Relaxed point defects in ScSbS3 (P21/m)

Each is one defect in a periodic cell, named by the atoms that it adds and removes. Nearby atoms may have rearranged, and its site needn't be the most stable one. Unless it was free, the lattice is the bulk crystal's, which may come from another functional.

One interstitial Sb atom (S30Sb11Sc10, charge -3), loosely relaxed in HSE06:
51
Lattice="-6.814 7.4893 0.0096 6.8988 0 -9.1215 -6.7291 -3.7446 -9.1023" pbc="T T T"
Sc 0.562 -2.854 -16.509
Sb -2.81 -0.886 -16.481
S -0.627 -0.892 -15.264
S -7.517 2.745 -15.294
S -4.083 0.683 -15.235
S -4.573 3.64 -14.838
Sb 2.537 -1.529 -14.039
S -2.593 2.652 -12.221
S -6.329 4.582 -12.174
S -2.654 -0.955 -12.106
S -5.964 0.888 -12.055
S 0.925 0.954 -12.1
S -9.491 2.83 -12.07
Sb -3.849 4.759 -11.535
Sb 3.115 1.068 -10.866
Sb -3.783 -2.771 -10.762
Sc -0.319 -0.909 -10.795
Sb -3.793 0.925 -10.813
Sc -0.338 2.841 -10.777
Sc -7.156 2.734 -10.723
Sc -7.076 -0.908 -10.601
S -1.3 0.953 -9.356
S -8.013 4.676 -9.371
S -1.359 4.709 -9.361
S -8.118 0.946 -9.199
S 5.551 0.97 -9.218
S 1.546 -0.91 -9.112
S -5.245 2.789 -9.064
S 1.474 2.82 -9.032
S -12.075 2.821 -8.928
S -5.206 -0.953 -8.831
Sc 0.532 0.917 -7.579
Sc -6.17 4.685 -7.612
Sc 0.51 4.646 -7.505
Sb -2.83 6.546 -7.519
Sc -6.267 0.997 -7.434
Sb -2.851 2.761 -7.373
Sb -9.475 3.413 -7.25
Sb -2.475 -1.239 -6.962
S 2.811 0.868 -6.217
S -0.655 2.737 -6.184
S -3.939 4.742 -6.221
S -7.34 2.945 -6.11
S -0.222 -1.005 -6.04
S -4.235 1.4 -5.969
S -2.306 -0.371 -3.059
S -6.017 4.72 -2.956
S 0.844 1.011 -2.911
S -2.652 2.978 -2.936
Sb -3.899 4.759 -1.656
Sc -7.138 6.618 -1.564

One Sc vacancy (S30Sb10Sc9, charge -3), loosely relaxed in r2SCAN+rVV10:
49
Lattice="-6.814 7.4893 0.0096 6.8988 0 -9.1215 -6.7291 -3.7446 -9.1023" pbc="T T T"
Sb -2.593 -0.912 -16.384
S -0.55 -0.796 -15.152
S -7.354 2.688 -15.162
S -3.969 0.974 -15.15
S 4.205 -0.943 -12.198
S -2.612 2.847 -12.165
S -2.713 -0.939 -12.092
S -6.089 0.939 -12.11
S 0.715 0.928 -12.107
S -9.504 2.816 -12.084
S -6.074 4.666 -12.121
Sb 3.12 0.962 -10.88
Sb -3.834 4.658 -10.946
Sb -3.909 -2.81 -10.798
Sc -0.37 -0.907 -10.772
Sb -3.956 0.889 -10.8
Sc -0.389 2.76 -10.785
Sc -7.218 -0.948 -10.743
Sc -7.216 2.815 -10.736
S 5.384 0.933 -9.344
S -8.206 0.946 -9.238
S -1.374 0.935 -9.244
S -8.175 4.697 -9.226
S -1.386 4.676 -9.234
S 1.542 -0.934 -9.052
S -5.245 -0.848 -9.126
S -12.043 2.7 -9.123
S -5.29 2.809 -9.024
S 1.528 2.805 -9.044
Sc 0.588 0.939 -7.553
Sc -6.308 0.871 -7.497
Sc -6.248 4.694 -7.52
Sc 0.535 4.744 -7.504
Sb -2.802 2.774 -7.313
Sb -2.655 6.565 -7.301
Sb -2.824 -1.005 -7.247
Sb -9.651 2.882 -7.208
S -0.534 -0.911 -6.158
S -7.355 2.836 -6.151
S -0.575 2.781 -6.166
S 2.825 0.943 -6.088
S -4.022 4.638 -6.093
S -4.034 0.907 -6.037
S -10.633 4.704 -5.858
S -2.671 2.774 -3.079
S 0.687 0.93 -3.002
S -6.166 4.673 -3.014
Sb -4.039 4.713 -1.697
Sc -7.267 6.551 -1.618

One Sc vacancy (S30Sb10Sc9, charge -1), loosely relaxed in r2SCAN+rVV10:
49
Lattice="-6.814 7.4893 0.0096 6.8988 0 -9.1215 -6.7291 -3.7446 -9.1023" pbc="T T T"
Sb -2.64 -0.865 -16.334
S -0.632 -0.693 -15.058
S -4.003 0.995 -15.142
S -7.347 2.725 -15.139
S -2.609 -0.912 -12.188
S -5.979 0.992 -12.151
S 4.193 -0.939 -12.09
S -2.688 2.703 -12.063
S -9.51 2.838 -12.123
S -6.038 4.693 -12.122
S 0.908 0.935 -12.03
Sc -7.25 -0.864 -11.032
Sb -3.897 -2.8 -10.893
Sc -0.357 -0.943 -10.757
Sb -3.838 0.833 -10.847
Sb 3.085 0.972 -10.829
Sc -7.201 2.824 -10.759
Sb -3.892 4.667 -10.833
Sc -0.357 2.793 -10.728
S -8.223 0.944 -9.332
S -8.175 4.688 -9.254
S -1.357 0.941 -9.246
S -11.961 2.668 -9.191
S -1.363 4.711 -9.242
S -7.671 -2.511 -9.108
S 1.548 -0.94 -9.043
S -5.313 2.768 -9.018
S 1.518 2.829 -9.012
S -5.84 -1.45 -8.944
Sc -6.406 0.882 -7.476
Sc 0.562 0.959 -7.516
Sc -6.274 4.693 -7.526
Sc 0.517 4.774 -7.485
Sb -2.92 -1.031 -7.299
Sb -2.784 2.801 -7.349
Sb -2.648 6.644 -7.267
Sb -9.651 2.886 -7.198
S -0.672 -0.901 -6.227
S -0.588 2.807 -6.15
S -3.984 4.737 -6.153
S -4.082 0.901 -6.123
S 2.784 0.954 -6.053
S -7.348 2.848 -6.13
S -10.614 4.694 -5.818
S -2.729 2.695 -3.153
S 0.699 0.896 -3.104
S -6.208 4.666 -3.046
Sb -4.04 4.725 -1.726
Sc -7.192 6.528 -1.657

One Sc vacancy (S30Sb10Sc9, charge +1), loosely relaxed in r2SCAN+rVV10:
49
Lattice="-6.814 7.4893 0.0096 6.8988 0 -9.1215 -6.7291 -3.7446 -9.1023" pbc="T T T"
Sb -2.717 -1.034 -16.517
S 0.501 -2.822 -15.936
S -3.802 0.878 -15.221
S -0.436 -1.148 -15.132
S -7.24 2.979 -15.136
S 4.21 -0.978 -12.268
S -2.635 2.864 -12.199
S -2.685 -0.928 -12.122
S 0.597 0.919 -12.062
S -6.171 0.967 -12.115
S -9.486 2.815 -12.097
S -6.055 4.68 -12.112
Sb 3.111 0.944 -10.99
Sb -3.818 4.684 -10.952
Sb -3.993 0.906 -10.885
Sb -3.887 -2.793 -10.82
Sc -7.186 -1.016 -10.835
Sc -0.392 -0.959 -10.762
Sc -0.393 2.839 -10.844
Sc -7.21 2.871 -10.743
S 5.331 0.939 -9.39
S -8.165 4.684 -9.174
S -1.345 4.682 -9.205
S -5.266 -0.797 -9.12
S -11.989 2.695 -9.105
S 1.533 -0.902 -8.964
S -1.54 0.757 -9.025
S -8.309 1.121 -9.006
S 1.498 2.733 -9.024
S -5.268 2.813 -8.985
Sc 0.644 4.695 -7.57
Sc -6.16 0.933 -7.492
Sc -6.22 4.692 -7.459
Sc 0.536 0.934 -7.417
Sb -2.83 6.583 -7.411
Sb -2.673 -0.838 -7.33
Sb -9.432 2.692 -7.294
Sb -2.746 2.902 -7.307
S -0.549 -0.931 -6.05
S 2.823 0.921 -6.069
S -3.914 0.958 -6.087
S -7.282 2.73 -6.053
S -0.54 2.927 -6.113
S -3.961 4.74 -6.038
S -2.66 2.808 -3.122
S -6.177 4.663 -3.064
S 0.687 0.91 -3.026
Sb -4.028 4.699 -1.776
Sc -7.251 6.537 -1.64

One Sc vacancy (S30Sb10Sc9, atomic moments summing to 0.6 μB), loosely relaxed in r2SCAN+rVV10:
49
Lattice="-6.814 7.4893 0.0096 6.8988 0 -9.1215 -6.7291 -3.7446 -9.1023" pbc="T T T"
Sb -2.713 -0.965 -16.536
S 0.469 -2.809 -15.922
S -3.832 0.942 -15.214
S -0.441 -1.119 -15.114
S -7.27 2.993 -15.113
S 4.221 -0.973 -12.249
S -2.631 2.867 -12.211
S -2.675 -0.935 -12.128
S 0.649 0.923 -12.11
S -6.105 0.951 -12.109
S -9.475 2.809 -12.114
S -6.067 4.675 -12.089
Sb 3.105 0.95 -10.991
Sb -3.823 4.677 -10.952
Sb -3.928 0.91 -10.861
Sb -3.895 -2.804 -10.844
Sc -0.388 -0.91 -10.758
Sc -0.405 2.774 -10.788
Sc -7.202 -0.945 -10.741
Sc -7.209 2.812 -10.728
S 5.315 0.943 -9.358
S -1.451 0.904 -9.175
S -8.211 0.965 -9.152
S -8.18 4.683 -9.161
S -1.355 4.687 -9.189
S -5.179 -0.849 -9.096
S -11.995 2.721 -9.084
S 1.539 -0.911 -8.979
S -5.257 2.804 -8.993
S 1.546 2.781 -9.011
Sc 0.639 4.714 -7.555
Sc -6.17 0.895 -7.548
Sc 0.52 0.952 -7.482
Sc -6.221 4.682 -7.454
Sb -2.826 6.602 -7.429
Sb -2.746 2.807 -7.32
Sb -2.785 -1.084 -7.212
Sb -9.557 2.941 -7.183
S -0.56 -0.936 -6.107
S -3.954 0.883 -6.082
S 2.795 0.95 -6.117
S -7.327 2.726 -6.118
S -0.54 2.906 -6.124
S -3.954 4.713 -6.08
S -2.652 2.806 -3.114
S 0.667 0.932 -2.995
S -6.175 4.663 -3.005
Sb -3.999 4.701 -1.765
Sc -7.251 6.545 -1.609

One Sc vacancy (S30Sb10Sc9, charge -1), loosely relaxed in HSE06:
49
Lattice="-6.814 7.4893 0.0096 6.8988 0 -9.1215 -6.7291 -3.7446 -9.1023" pbc="T T T"
Sb -2.658 -0.862 -16.361
S -3.976 1.018 -15.18
S -7.392 2.691 -15.16
S -0.679 -0.665 -15.081
S -2.623 -0.893 -12.156
S 4.159 -0.956 -12.053
S -5.95 0.99 -12.127
S -9.537 2.857 -12.08
S -6.012 4.685 -12.09
S 0.934 0.938 -12.001
S -2.714 2.705 -12.016
Sc -7.257 -0.867 -11.021
Sb -3.893 -2.781 -10.874
Sb -3.841 0.839 -10.822
Sb 3.092 0.97 -10.813
Sb -3.902 4.673 -10.796
Sc -0.34 -0.94 -10.737
Sc -7.197 2.816 -10.737
Sc -0.355 2.791 -10.71
S -8.218 0.935 -9.337
S -8.159 4.69 -9.266
S -1.342 0.937 -9.25
S -11.972 2.665 -9.188
S -1.341 4.713 -9.248
S -7.662 -2.506 -9.109
S 1.539 -0.942 -9.025
S -5.33 2.77 -9.006
S 1.504 2.836 -9.004
S -5.864 -1.459 -8.94
Sc -6.415 0.886 -7.497
Sc 0.555 0.96 -7.527
Sc -6.282 4.687 -7.544
Sc 0.503 4.753 -7.487
Sb -2.78 2.801 -7.383
Sb -2.895 -1.02 -7.33
Sb -2.659 6.636 -7.307
Sb -9.616 2.892 -7.217
S -0.684 -0.908 -6.249
S -4.054 0.901 -6.171
S -0.625 2.796 -6.164
S -3.957 4.735 -6.206
S 2.815 0.948 -6.087
S -7.364 2.843 -6.142
S -10.548 4.703 -5.855
S 0.735 0.9 -3.081
S -2.731 2.648 -3.12
S -6.207 4.665 -3.031
Sb -4.074 4.749 -1.705
Sc -7.194 6.534 -1.66

One Sc vacancy (S30Sb10Sc9, charge -3), relaxed in HSE06:
49
Lattice="-6.814 7.4893 0.0096 6.8988 0 -9.1215 -6.7291 -3.7446 -9.1023" pbc="T T T"
Sb -2.595 -0.896 -16.406
S -0.577 -0.782 -15.175
S -3.948 0.987 -15.203
S -7.376 2.68 -15.18
S 4.182 -0.944 -12.167
S -6.078 0.946 -12.094
S 0.724 0.93 -12.071
S -2.627 2.87 -12.125
S -6.045 4.662 -12.082
S -2.735 -0.947 -12.048
S -9.539 2.822 -12.04
Sb 3.142 0.96 -10.857
Sb -3.824 4.656 -10.926
Sb -3.906 -2.807 -10.779
Sb -3.987 0.858 -10.766
Sc -0.395 2.758 -10.77
Sc -7.219 -0.951 -10.749
Sc -0.358 -0.901 -10.749
Sc -7.221 2.817 -10.719
S 5.406 0.928 -9.349
S -8.199 0.94 -9.248
S -1.367 0.934 -9.238
S -8.16 4.697 -9.229
S -1.375 4.683 -9.234
S -5.25 -0.831 -9.137
S -12.048 2.676 -9.136
S 1.527 -0.931 -9.028
S -5.31 2.803 -9.015
S 1.508 2.814 -9.031
Sc 0.58 0.939 -7.565
Sc -6.323 0.88 -7.512
Sc -6.257 4.7 -7.534
Sc 0.513 4.731 -7.514
Sb -2.8 -1.008 -7.264
Sb -2.79 2.784 -7.342
Sb -2.649 6.556 -7.324
Sb -9.624 2.889 -7.23
S -0.556 -0.905 -6.171
S -7.371 2.836 -6.166
S -0.601 2.772 -6.18
S -4.005 0.91 -6.099
S 2.859 0.948 -6.136
S -4.004 4.638 -6.141
S -10.588 4.704 -5.89
S 0.717 0.923 -2.978
S -2.676 2.741 -3.048
S -6.153 4.671 -2.995
Sb -4.069 4.728 -1.664
Sc -7.273 6.544 -1.619

One Sc vacancy (S30Sb10Sc9, charge -2, atomic moments summing to 0.7 μB), relaxed in HSE06:
49
Lattice="-6.814 7.4893 0.0096 6.8988 0 -9.1215 -6.7291 -3.7446 -9.1023" pbc="T T T"
Sb -2.616 -0.899 -16.422
S -0.589 -0.8 -15.207
S -3.94 0.996 -15.214
S -7.383 2.703 -15.208
S 4.156 -0.95 -12.155
S -2.727 -0.941 -12.063
S -6.079 0.937 -12.1
S 0.749 0.928 -12.069
S -9.532 2.811 -12.057
S -2.647 2.86 -12.11
S -6.05 4.657 -12.09
Sb -3.847 4.65 -10.903
Sb -3.905 -2.814 -10.805
Sc -7.224 -0.951 -10.774
Sc -0.361 -0.904 -10.773
Sb -3.991 0.85 -10.768
Sb 3.133 0.959 -10.847
Sc -0.39 2.769 -10.793
Sc -7.222 2.808 -10.744
S -1.374 0.943 -9.252
S 5.389 0.934 -9.346
S -8.21 0.933 -9.247
S -8.163 4.697 -9.234
S -1.373 4.689 -9.235
S 1.534 -0.928 -9.05
S -5.262 -0.84 -9.137
S -12.056 2.68 -9.139
S 1.518 2.815 -9.055
S -5.307 2.793 -9.037
Sc 0.566 0.943 -7.556
Sc -6.326 0.884 -7.492
Sc -6.253 4.693 -7.526
Sc 0.512 4.732 -7.493
Sb -2.798 2.783 -7.361
Sb -2.79 -0.999 -7.29
Sb -9.614 2.889 -7.252
Sb -2.668 6.565 -7.334
S -0.552 -0.911 -6.178
S -7.373 2.843 -6.164
S -0.613 2.776 -6.186
S -4 0.904 -6.108
S 2.84 0.949 -6.146
S -3.997 4.639 -6.148
S -10.582 4.706 -5.923
S 0.708 0.921 -2.995
S -2.701 2.753 -3.04
S -6.164 4.674 -3.008
Sb -4.082 4.734 -1.667
Sc -7.28 6.549 -1.645

One Sc vacancy (S30Sb10Sc9, charge +1), relaxed in HSE06:
49
Lattice="-6.814 7.4893 0.0096 6.8988 0 -9.1215 -6.7291 -3.7446 -9.1023" pbc="T T T"
Sb -2.735 -1.051 -16.527
S 0.426 -2.82 -15.928
S -3.762 0.826 -15.253
S -7.312 2.983 -15.167
S -0.513 -1.156 -15.149
S 4.206 -0.982 -12.264
S -2.636 2.904 -12.176
S -2.726 -0.944 -12.062
S -6.179 0.983 -12.101
S -6.047 4.683 -12.072
S 0.58 0.916 -12.02
S -9.496 2.812 -12.034
Sb 3.2 0.944 -10.979
Sb -3.804 4.687 -10.957
Sc -7.165 -1.076 -10.938
Sc -0.388 2.854 -10.883
Sb -3.863 -2.807 -10.787
Sb -4.044 0.878 -10.842
Sc -0.389 -0.944 -10.739
Sc -7.209 2.888 -10.702
S 5.387 0.926 -9.471
S -5.309 -0.763 -9.161
S -1.32 4.693 -9.225
S -11.98 2.646 -9.13
S -8.158 4.69 -9.145
S -1.562 0.733 -8.999
S 1.461 2.73 -9.027
S -5.287 2.826 -8.964
S 1.503 -0.897 -8.942
S -8.313 1.164 -8.948
Sc 0.631 4.657 -7.598
Sc -6.164 0.969 -7.487
Sc -6.228 4.714 -7.459
Sc 0.528 0.932 -7.429
Sb -2.84 6.598 -7.437
Sb -2.65 -0.807 -7.323
Sb -9.386 2.687 -7.276
Sb -2.739 2.913 -7.342
S 2.822 0.914 -6.087
S -3.889 1 -6.111
S -0.571 2.921 -6.133
S -3.917 4.774 -6.08
S -0.567 -0.917 -6.037
S -7.271 2.741 -6.023
S -2.646 2.772 -3.135
S -6.119 4.661 -3.068
S 0.776 0.866 -3.044
Sb -4.04 4.711 -1.726
Sc -7.233 6.519 -1.665

One Sc vacancy (S30Sb10Sc9, atomic moments summing to 0.5 μB), loosely relaxed in HSE06:
49
Lattice="-6.814 7.4893 0.0096 6.8988 0 -9.1215 -6.7291 -3.7446 -9.1023" pbc="T T T"
Sb -2.729 -0.922 -16.583
S 0.426 -2.784 -15.963
S -0.501 -1.117 -15.185
S -3.817 0.885 -15.206
S -7.315 3.036 -15.174
S 4.218 -0.981 -12.253
S -6.084 0.962 -12.155
S -2.623 2.917 -12.181
S -2.699 -0.977 -12.078
S -9.497 2.77 -12.05
S -6.044 4.658 -12.077
S 0.537 0.899 -12.007
Sb 3.217 0.946 -10.974
Sb -3.818 4.679 -10.957
Sb -3.992 0.857 -10.87
Sb -3.873 -2.831 -10.804
Sc -7.193 -0.946 -10.812
Sc -0.393 2.832 -10.842
Sc -0.395 -0.978 -10.721
Sc -7.21 2.801 -10.701
S 5.346 0.913 -9.433
S -8.132 0.878 -9.242
S -8.169 4.643 -9.155
S -1.336 4.699 -9.212
S -5.145 -0.814 -9.147
S -11.994 2.664 -9.108
S -1.534 0.737 -9.001
S 1.458 2.749 -8.998
S -5.266 2.812 -8.995
S 1.497 -0.908 -8.933
Sc -6.194 0.916 -7.6
Sc 0.604 4.682 -7.58
Sc -6.26 4.675 -7.477
Sb -2.861 6.617 -7.457
Sc 0.541 0.933 -7.413
Sb -2.666 -0.821 -7.323
Sb -2.754 2.921 -7.339
Sb -9.607 2.966 -6.94
S -0.556 -0.928 -6.051
S -3.914 0.992 -6.137
S 2.857 0.974 -6.134
S -7.309 2.692 -6.112
S -0.585 2.924 -6.127
S -3.94 4.761 -6.089
S -2.643 2.766 -3.119
S 0.746 0.905 -3
S -6.114 4.646 -3.005
Sb -4.001 4.712 -1.681
Sc -7.22 6.541 -1.652

One interstitial Sc atom (S30Sb10Sc11, charge +3), loosely relaxed in r2SCAN+rVV10:
51
Lattice="-6.814 7.4893 0.0096 6.8988 0 -9.1215 -6.7291 -3.7446 -9.1023" pbc="T T T"
Sc 0.583 -2.825 -16.623
Sb -2.678 -0.971 -16.413
S -0.435 -0.912 -15.26
S -3.892 0.943 -15.202
S -7.282 2.819 -15.23
S -9.391 2.807 -12.319
S -2.675 -0.966 -12.246
S 4.242 -1.012 -12.208
S -6.082 0.881 -12.216
S 0.709 0.963 -12.183
S -2.558 2.861 -12.203
S -5.999 4.675 -12.176
Sb -3.852 -2.866 -11.025
Sb -3.956 0.806 -10.975
Sc -7.206 -0.985 -10.85
Sb 2.829 1.034 -10.93
Sb -3.863 4.678 -10.894
Sc -0.384 -0.968 -10.823
Sc -7.165 2.811 -10.837
Sc -0.385 2.79 -10.726
S -8.234 0.93 -9.334
S 5.448 0.952 -9.251
S -8.168 4.661 -9.306
S -1.361 0.906 -9.239
S -1.343 4.66 -9.192
S -5.236 -0.91 -9.106
S 1.552 -0.943 -9.072
S 1.625 2.745 -9.103
S -5.274 2.772 -9.059
S -12.064 2.809 -8.985
Sc -6.216 4.665 -7.614
Sb -2.796 -0.895 -7.49
Sc -6.225 0.914 -7.531
Sc 0.59 0.952 -7.529
Sb -9.657 2.742 -7.472
Sc 0.555 4.693 -7.474
Sb -2.759 2.814 -7.348
Sb -2.783 6.545 -7.323
S -0.597 -0.993 -6.152
S -7.416 2.842 -6.153
S -0.544 2.783 -6.151
S -3.997 0.879 -6.128
S 2.803 0.926 -6.07
S -10.658 4.663 -6.053
S -4.018 4.665 -6.098
Sc -8.396 4.663 -4.587
S -2.747 2.795 -3.156
S 0.648 0.865 -3.063
S -6.281 4.671 -3.06
Sb -3.774 4.71 -1.929
Sc -7.273 6.547 -1.583

One interstitial Sc atom (S30Sb10Sc11, charge +1), relaxed in r2SCAN+rVV10:
51
Lattice="-6.814 7.4893 0.0096 6.8988 0 -9.1215 -6.7291 -3.7446 -9.1023" pbc="T T T"
Sc 0.621 -2.842 -16.733
Sb -2.98 -1.068 -16.35
S -0.364 -1.004 -15.222
S -3.945 0.959 -15.218
S -7.162 2.833 -15.199
Sc 1.722 -1.028 -13.727
S 4.043 -0.997 -12.248
S -2.559 -0.895 -12.156
S -9.361 2.847 -12.184
S -2.663 2.832 -12.195
S 0.838 0.818 -12.145
S -6.05 0.966 -12.089
S -5.988 4.697 -12.048
Sb -3.802 -2.785 -10.95
Sb -3.825 0.934 -10.885
Sc -0.341 2.794 -10.934
Sc -7.158 -0.965 -10.8
Sb 3.089 0.935 -10.789
Sc -7.163 2.786 -10.687
Sb -3.724 4.617 -10.718
Sc -0.363 -0.93 -10.614
S -1.172 4.678 -9.592
S 5.472 0.866 -9.376
S -1.316 1.012 -9.287
S -8.224 0.963 -9.184
S -8.163 4.688 -9.178
S -5.288 -0.937 -9.075
S -12.05 2.795 -9.108
S -5.261 2.818 -8.956
S 1.628 2.791 -9.04
S 1.573 -0.943 -8.916
Sc -6.25 0.912 -7.497
Sc 0.48 4.717 -7.541
Sb -2.801 -0.865 -7.36
Sc 0.533 0.969 -7.442
Sb -9.502 2.674 -7.404
Sc -6.269 4.707 -7.401
Sb -2.632 3.32 -7.188
Sb -2.687 6.215 -7.154
S -0.658 -0.906 -6.09
S -7.397 2.752 -6.088
S -0.471 2.901 -6.056
S -10.859 4.708 -6.138
S -4.146 0.777 -6
S 2.563 1.084 -5.934
S -4.15 4.73 -5.732
S -6.053 4.64 -3.157
S 0.747 0.992 -3.098
S -2.692 2.743 -3.072
Sb -3.902 4.7 -1.895
Sc -7.14 6.556 -1.829

One interstitial Sc atom (S30Sb10Sc11, charge -1), relaxed in r2SCAN+rVV10:
51
Lattice="-6.814 7.4893 0.0096 6.8988 0 -9.1215 -6.7291 -3.7446 -9.1023" pbc="T T T"
Sc 0.655 -2.834 -16.597
S -7.455 2.873 -15.253
S -0.205 -0.937 -15.207
Sb -3.578 -0.138 -15.199
S -4.608 2.092 -14.685
Sc 1.824 -0.895 -13.778
S -2.607 -1.007 -12.151
S 4.116 -0.954 -12.225
S -9.431 2.755 -12.211
S -2.582 2.793 -12.156
S -5.954 4.701 -12.198
S -6.043 0.862 -12.141
S 0.851 0.859 -12.148
Sb -3.823 -2.894 -10.896
Sb -3.837 0.882 -10.917
Sc -7.179 -1.004 -10.769
Sc -7.185 2.722 -10.819
Sc -0.307 2.804 -10.791
Sb -3.745 4.626 -10.835
Sc -0.397 -0.995 -10.733
Sb 3.026 0.983 -10.697
S -8.119 0.908 -9.352
S -1.302 0.932 -9.334
S 5.468 0.911 -9.282
S -8.162 4.618 -9.288
S -1.317 4.613 -9.264
S -5.247 -0.999 -9.102
S 1.503 -1.011 -9.08
S 1.609 2.731 -9.136
S -5.248 2.779 -9.127
S -12.069 2.791 -9.037
Sc -6.239 0.89 -7.585
Sc 0.62 0.885 -7.512
Sc -6.284 4.6 -7.52
Sb -2.726 -0.93 -7.445
Sb -2.658 2.902 -7.41
Sc 0.685 4.718 -7.354
Sb -2.87 6.628 -7.342
Sb -9.6 2.209 -7.24
S -0.592 -0.98 -6.178
S -3.991 0.939 -6.162
S -7.258 2.706 -6.17
S -0.55 2.786 -6.138
S -3.958 4.597 -6.143
S -10.778 4.93 -6.106
S 2.622 0.637 -6.04
S 0.693 0.878 -3.035
S -2.748 2.742 -3.042
S -6.109 4.668 -3.036
Sb -3.914 4.648 -1.777
Sc -7.22 6.54 -1.64

One interstitial Sc atom (S30Sb10Sc11, charge -3), loosely relaxed in r2SCAN+rVV10:
51
Lattice="-6.814 7.4893 0.0096 6.8988 0 -9.1215 -6.7291 -3.7446 -9.1023" pbc="T T T"
Sc 0.465 -2.867 -16.513
Sb -2.95 -0.867 -16.384
S -7.473 2.672 -15.255
S -4.104 0.856 -15.209
S -0.498 -0.906 -15.105
S -4.532 4.218 -14.824
Sc 1.977 -0.902 -13.871
S -2.459 -0.991 -12.527
S -9.277 2.662 -12.312
S -2.442 3.002 -12.298
S 4.088 -0.903 -12.198
S -6.104 0.844 -12.249
S 0.886 0.893 -12.167
S -5.948 4.725 -12.161
Sb -3.951 0.472 -11.077
Sb -3.941 -2.408 -11.035
Sc -0.333 2.899 -10.958
Sc -7.181 2.732 -10.877
Sc -0.333 -0.94 -10.85
Sb 3.102 1.007 -10.803
Sb -3.69 4.484 -10.843
Sc -7.015 -0.918 -10.627
S -1.244 1.002 -9.53
S -8.056 4.67 -9.506
S -1.321 4.652 -9.37
S 5.463 0.931 -9.321
S -8.19 0.958 -9.279
S 1.555 -0.928 -9.141
S -5.304 2.734 -9.107
S -12.167 2.806 -8.984
S 1.606 2.798 -9.047
S -5.307 -0.923 -8.54
Sc 0.524 0.881 -7.628
Sc -6.186 4.681 -7.625
Sc 0.516 4.623 -7.504
Sc -6.465 1.031 -7.423
Sb -2.825 2.065 -7.433
Sb -9.642 3.763 -7.444
Sb -2.888 6.416 -7.395
Sb -2.633 -0.874 -6.678
S -4.023 4.611 -6.266
S 2.724 0.858 -6.152
S -0.673 2.65 -6.247
S -7.577 3.064 -6.223
S -0.246 -0.951 -6.067
S -4.639 1.465 -5.731
S 0.605 0.982 -3.086
S -6.014 4.753 -3.085
S -2.606 2.797 -2.989
Sb -3.777 4.817 -1.86
Sc -7.162 6.553 -1.657

One interstitial Sc atom (S30Sb10Sc11, charge -2, atomic moments summing to 0.5 μB), loosely relaxed in r2SCAN+rVV10:
51
Lattice="-6.814 7.4893 0.0096 6.8988 0 -9.1215 -6.7291 -3.7446 -9.1023" pbc="T T T"
Sc 0.507 -2.874 -16.664
Sb -2.881 -0.848 -16.415
S -4.009 0.901 -15.259
S -7.405 2.717 -15.29
S -0.467 -0.935 -15.248
S -4.586 4.257 -14.891
Sc 1.914 -0.913 -13.872
S -9.459 2.854 -12.28
S 4.048 -0.959 -12.205
S -2.635 -0.944 -12.233
S -5.986 0.896 -12.186
S 0.816 0.87 -12.158
S -2.665 2.78 -12.189
S -5.993 4.74 -12.15
Sb -3.832 -2.8 -10.938
Sb -3.832 0.878 -10.891
Sc -7.182 2.761 -10.878
Sc -0.367 2.835 -10.899
Sc -7.144 -0.92 -10.764
Sc -0.358 -0.925 -10.794
Sb 3.052 0.984 -10.815
Sb -3.797 4.582 -10.748
S -8.037 4.67 -9.456
S 5.427 0.918 -9.398
S -8.233 0.974 -9.379
S -1.236 0.983 -9.426
S -1.346 4.638 -9.384
S 1.584 -0.938 -9.132
S -12.141 2.781 -9.101
S -5.302 2.793 -9.142
S 1.616 2.812 -9.142
S -5.277 -0.948 -8.976
Sc 0.616 0.93 -7.574
Sc -6.419 1.001 -7.568
Sc 0.569 4.638 -7.518
Sc -6.181 4.689 -7.534
Sb -9.596 3.79 -7.398
Sb -2.849 6.405 -7.363
Sb -2.73 2.034 -7.176
Sb -2.565 -0.829 -6.548
S -0.42 2.73 -6.219
S -7.55 2.986 -6.23
S -4 4.626 -6.195
S 2.814 0.9 -6.141
S -0.151 -0.919 -6.037
S -4.794 1.382 -5.783
S 0.72 0.947 -3.056
S -2.683 2.799 -3.101
S -6.112 4.674 -3.121
Sb -3.905 4.721 -1.881
Sc -7.222 6.526 -1.713

One interstitial Sc atom (S30Sb10Sc11, atomic moments summing to 0.5 μB), relaxed in r2SCAN+rVV10:
51
Lattice="-6.814 7.4893 0.0096 6.8988 0 -9.1215 -6.7291 -3.7446 -9.1023" pbc="T T T"
Sc 0.55 -2.825 -16.696
Sb -2.914 -0.824 -16.404
S -0.385 -0.881 -15.273
S -7.402 2.806 -15.288
S -4.062 0.872 -15.182
S -4.532 4.342 -14.932
Sc 1.904 -0.902 -13.887
S 4.052 -0.904 -12.286
S -9.476 2.798 -12.282
S -2.625 -0.973 -12.233
S -6.014 0.884 -12.223
S 0.791 0.878 -12.182
S -2.644 2.825 -12.2
S -6.026 4.784 -12.17
Sb -3.844 -2.819 -10.946
Sb -3.847 0.871 -10.941
Sb 3.023 0.991 -10.86
Sc -7.193 2.733 -10.926
Sc -7.149 -0.935 -10.794
Sc -0.411 2.81 -10.812
Sb -3.833 4.62 -10.843
Sc -0.412 -0.918 -10.744
S 5.424 0.923 -9.376
S -8.18 0.964 -9.363
S -8.08 4.592 -9.436
S -1.368 0.947 -9.308
S -1.394 4.646 -9.311
S -5.252 2.818 -9.18
S -5.214 -0.944 -9.059
S 1.526 -0.921 -9.078
S -12.125 2.777 -9.059
S 1.566 2.79 -9.043
Sc -6.296 0.969 -7.624
Sc -6.234 4.685 -7.558
Sc 0.514 0.915 -7.53
Sc 0.541 4.669 -7.472
Sb -2.823 6.55 -7.391
Sb -2.826 2.714 -7.3
Sb -9.45 3.44 -7.321
Sb -2.506 -1.27 -6.696
S -7.342 2.847 -6.18
S -3.977 4.681 -6.151
S 2.779 0.919 -6.116
S -0.628 2.763 -6.128
S -0.151 -0.972 -5.996
S -4.445 1.323 -5.941
S 0.7 0.915 -3.062
S -2.715 2.801 -3.1
S -6.139 4.635 -3.044
Sb -3.906 4.71 -1.846
Sc -7.213 6.533 -1.686
